Relaxed structures: Al0.1875Ga0.8125N/In0.375Al0.625N on GaN(0001)

Each layer is strained to the substrate's lattice, and an alloy is one quasirandom cell.

A superlattice of the two layers (Al22Ga18In8N48), relaxed in r2SCAN:
96
Lattice="6.364 0 0 -3.182 5.5114 0 0 0 31.4764" pbc="T T T"
N 3.167 3.626 0.538
N 1.586 0.929 0.616
N 4.746 0.929 0.609
N -0.015 3.624 0.831
Al 3.168 1.829 1.223
Al -0.016 1.79 1.258
Ga -1.636 4.583 1.296
Ga 1.607 4.583 1.295
N 3.171 1.87 3.146
N -0.012 1.799 3.155
N -1.651 4.559 3.245
N 1.629 4.56 3.245
Ga 1.585 0.911 3.83
Ga 4.757 0.912 3.831
Ga -0.01 3.645 3.815
Al 3.171 3.648 3.848
N 3.174 3.654 5.747
N 1.586 0.91 5.786
N 4.762 0.91 5.787
N -0.008 3.657 5.782
Ga -0.008 1.824 6.433
Ga 3.174 1.827 6.435
Ga -1.602 4.578 6.42
Ga 1.586 4.578 6.42
N -0.001 1.828 8.391
N 3.18 1.828 8.39
N -1.592 4.589 8.387
N 1.589 4.589 8.387
Ga 1.589 0.914 9.047
Ga 4.773 0.914 9.046
Ga -0.001 3.666 9.036
Ga 3.181 3.667 9.027
N 1.595 0.958 11.022
N 4.778 0.958 11.021
N 0.005 3.634 10.999
N 3.187 3.634 10.977
Al 0.005 1.837 11.623
Al 3.188 1.844 11.605
Ga -1.592 4.587 11.618
Ga 1.603 4.588 11.618
N 0.008 1.848 13.532
N 3.193 1.898 13.5
N -1.622 4.572 13.573
N 1.644 4.574 13.573
Ga 1.625 0.926 14.158
Ga 4.758 0.925 14.166
Ga 0.013 3.699 14.196
Al 3.192 3.669 14.202
N 1.745 0.865 16.094
N 4.653 0.864 16.108
N 3.196 3.673 16.131
N 0.019 3.831 16.155
Al -1.588 4.624 16.738
In 0.021 1.824 16.78
Al 3.195 1.839 16.777
Al 1.623 4.621 16.754
N -1.7 4.697 18.631
N 3.195 1.844 18.732
N 1.741 4.69 18.664
N 0.028 1.708 18.882
Al 3.219 3.7 19.317
Al 1.61 0.911 19.409
Al 4.791 0.933 19.386
In 0.008 3.727 19.39
N 3.329 3.629 21.229
N 4.791 1.044 21.287
N 1.605 0.907 21.36
N -0.098 3.621 21.485
Al 3.209 1.857 21.896
Al 0 1.845 21.994
Al -1.583 4.583 22.007
In 1.644 4.595 22.08
N 3.184 1.876 23.757
N -0.006 1.986 23.933
N -1.492 4.524 23.916
N 1.486 4.525 24.186
In 1.614 0.931 24.732
Al -0.036 3.686 24.714
In 4.744 0.973 24.803
In 3.221 3.645 24.867
N -0.044 3.817 26.718
N 1.712 0.859 26.897
N 4.612 0.869 26.941
N 3.164 3.658 27.032
In -0.012 1.858 27.548
Al -1.601 4.607 27.514
Al 1.547 4.601 27.492
Al 3.156 1.823 27.606
N -1.721 4.668 29.421
N 1.676 4.661 29.409
N 3.158 1.824 29.533
N -0.019 1.69 29.659
Al 3.16 3.685 30.081
Al 1.579 0.896 30.173
Al 4.744 0.893 30.16
In -0.021 3.705 30.206

A superlattice of the two layers (Al20Ga20In8N48), relaxed in r2SCAN:
96
Lattice="6.364 0 0 -3.182 5.5114 0 0 0 31.4764" pbc="T T T"
N -0.027 1.8 0.516
N 3.164 1.875 0.504
N -1.673 4.559 0.55
N 1.607 4.557 0.778
Ga 1.574 0.906 1.184
Ga 4.745 0.93 1.241
Ga -0.051 3.639 1.216
Al 3.176 3.644 1.25
N 3.181 3.647 3.142
N 1.579 0.905 3.152
N 4.755 0.918 3.187
N -0.029 3.651 3.175
Ga -0.011 1.821 3.821
Ga 3.163 1.824 3.824
Ga -1.609 4.58 3.816
Ga 1.58 4.573 3.786
N -0.003 1.823 5.774
N 3.173 1.824 5.774
N -1.598 4.587 5.774
N 1.586 4.583 5.757
Ga 1.586 0.91 6.431
Ga 4.767 0.907 6.418
Ga -0.003 3.664 6.409
Ga 3.174 3.664 6.41
N 1.595 0.953 8.397
N 4.775 0.952 8.389
N 0.003 3.632 8.368
N 3.184 3.631 8.363
Al 0.002 1.834 8.98
Al 3.187 1.836 8.981
Ga -1.589 4.585 8.995
Ga 1.596 4.587 8.994
N 0.008 1.843 10.874
N 3.194 1.883 10.878
N -1.614 4.572 10.952
N 1.634 4.574 10.952
Ga 1.608 0.932 11.53
Ga 4.778 0.93 11.539
Al 3.192 3.665 11.546
Ga 0.012 3.671 11.572
N 3.197 3.667 13.443
N 1.618 0.935 13.476
N 4.779 0.933 13.491
N 0.02 3.68 13.542
Ga 0.022 1.818 14.135
Ga -1.599 4.615 14.119
Ga 1.637 4.611 14.138
Ga 3.194 1.848 14.164
N 0.03 1.695 16.071
N -1.699 4.687 16.06
N 1.745 4.679 16.097
N 3.195 1.844 16.156
Al 4.812 0.94 16.725
In 0.01 3.68 16.729
Al 3.222 3.694 16.72
Al 1.593 0.918 16.752
N 4.815 1.065 18.625
N 3.333 3.634 18.612
N 1.596 0.922 18.704
N -0.092 3.62 18.828
Al 3.217 1.86 19.24
Al 0.007 1.856 19.365
Al -1.575 4.589 19.353
In 1.642 4.613 19.417
N 3.197 1.867 21.099
N 0.001 1.989 21.291
N -1.479 4.524 21.258
N 1.495 4.527 21.523
In 1.623 0.929 22.069
Al -0.024 3.69 22.062
In 4.752 0.97 22.155
In 3.229 3.644 22.197
N -0.029 3.821 24.059
N 1.725 0.859 24.224
N 4.625 0.869 24.29
N 3.175 3.659 24.365
Al -1.589 4.61 24.845
Al 1.56 4.601 24.842
Al 3.164 1.824 24.938
In 0.006 1.86 24.879
N -1.709 4.675 26.741
N 1.687 4.659 26.767
N 3.159 1.824 26.857
N 0.002 1.689 26.986
Al 3.189 3.68 27.408
Al 1.589 0.893 27.518
Al 4.753 0.914 27.48
In -0.027 3.699 27.542
N 3.306 3.599 29.323
N 4.752 1.036 29.377
N 1.59 0.891 29.462
N -0.132 3.599 29.636
Al 3.183 1.84 30.04
Al -0.025 1.801 30.083
Al -1.628 4.575 30.116
In 1.631 4.591 30.148
